Relaxed crystal structures

Sr12Si12CO36 (P1), no spin, relaxed in r2SCAN:
{"group": "P1", "cell": {"a": 12.433, "b": 7.213, "c": 10.916, "alpha": 90.24, "beta": 111.55, "gamma": 89.14}, "sites": [["Sr", "1a", 0.25, 0.25, 0], ["Sr", "1a", 0.7471, 0.2507, 0.5003], ["Sr", "1a", 0.746, 0.7446, -0.0022], ["Sr", "1a", 0.2539, 0.7756, 0.512], ["Sr", "1a", 0.0808, 0.2333, 0.4989], ["Sr", "1a", 0.9043, 0.2327, -0.0051], ["Sr", "1a", 0.9089, 0.758, 0.5008], ["Sr", "1a", 0.0892, 0.7693, 0.9919], ["Sr", "1a", 0.5852, 0.7441, 0.4962], ["Sr", "1a", 0.413, 0.7427, 0.003], ["Sr", "1a", 0.4125, 0.2628, 0.4998], ["Sr", "1a", 0.5836, 0.2601, 0.9981], ["Si", "1a", 0.9899, 0.8251, 0.2492], ["Si", "1a", -0.0016, 0.1706, 0.7478], ["Si", "1a", 0.5001, 0.3357, 0.2495], ["Si", "1a", 0.4979, 0.6704, 0.7485], ["Si", "1a", 0.1138, 0.4023, 0.2422], ["Si", "1a", 0.8678, 0.4513, 0.2517], ["Si", "1a", 0.8758, 0.5436, 0.7537], ["Si", "1a", 0.1227, 0.5401, 0.7451], ["Si", "1a", 0.6231, 0.9609, 0.2456], ["Si", "1a", 0.378, 0.9685, 0.2543], ["Si", "1a", 0.3762, 0.0455, 0.7572], ["Si", "1a", 0.6204, 0.0395, 0.7448], ["O", "1a", -0.0143, 0.3422, 0.2463], ["O", "1a", -0.0016, 0.6299, 0.7478], ["O", "1a", 0.5006, 0.8741, 0.2494], ["O", "1a", 0.4964, 0.1314, 0.7466], ["O", "1a", 0.0447, 0.0626, 0.8843], ["O", "1a", 0.9512, 0.068, 0.6091], ["O", "1a", 0.9469, 0.9262, 0.1093], ["O", "1a", 0.0384, 0.9254, 0.3894], ["O", "1a", 0.5465, 0.5641, 0.8857], ["O", "1a", 0.4459, 0.5729, 0.6079], ["O", "1a", 0.4536, 0.4397, 0.111], ["O", "1a", 0.547, 0.4368, 0.3891], ["O", "1a", 0.1044, 0.3107, 0.7474], ["O", "1a", 0.8925, 0.313, 0.751], ["O", "1a", 0.8861, 0.6813, 0.2498], ["O", "1a", 0.2034, 0.7325, 0.2611], ["O", "1a", 0.6025, 0.81, 0.7444], ["O", "1a", 0.3943, 0.8151, 0.7568], ["O", "1a", 0.394, 0.1982, 0.25], ["O", "1a", 0.6057, 0.1912, 0.2473], ["O", "1a", 0.1123, 0.3638, 0.0976], ["O", "1a", 0.8661, 0.4083, 0.3943], ["O", "1a", 0.8737, 0.5937, 0.8951], ["O", "1a", 0.1289, 0.5907, 0.6056], ["O", "1a", 0.6264, 0.909, 0.1048], ["O", "1a", 0.3829, 0.9268, 0.4005], ["O", "1a", 0.3759, 0.0977, 0.8987], ["O", "1a", 0.6272, 0.0925, 0.6064], ["O", "1a", 0.2097, 0.3332, 0.3763], ["O", "1a", 0.7693, 0.4069, 0.1129], ["O", "1a", 0.7769, 0.5972, 0.6165], ["O", "1a", 0.2192, 0.5935, 0.8841], ["O", "1a", 0.7209, 0.9088, 0.3841], ["O", "1a", 0.283, 0.9213, 0.1121], ["O", "1a", 0.274, 0.0921, 0.6213], ["O", "1a", 0.7167, 0.0878, 0.884], ["C", "1a", 0.1094, 0.6596, 0.2517]]}
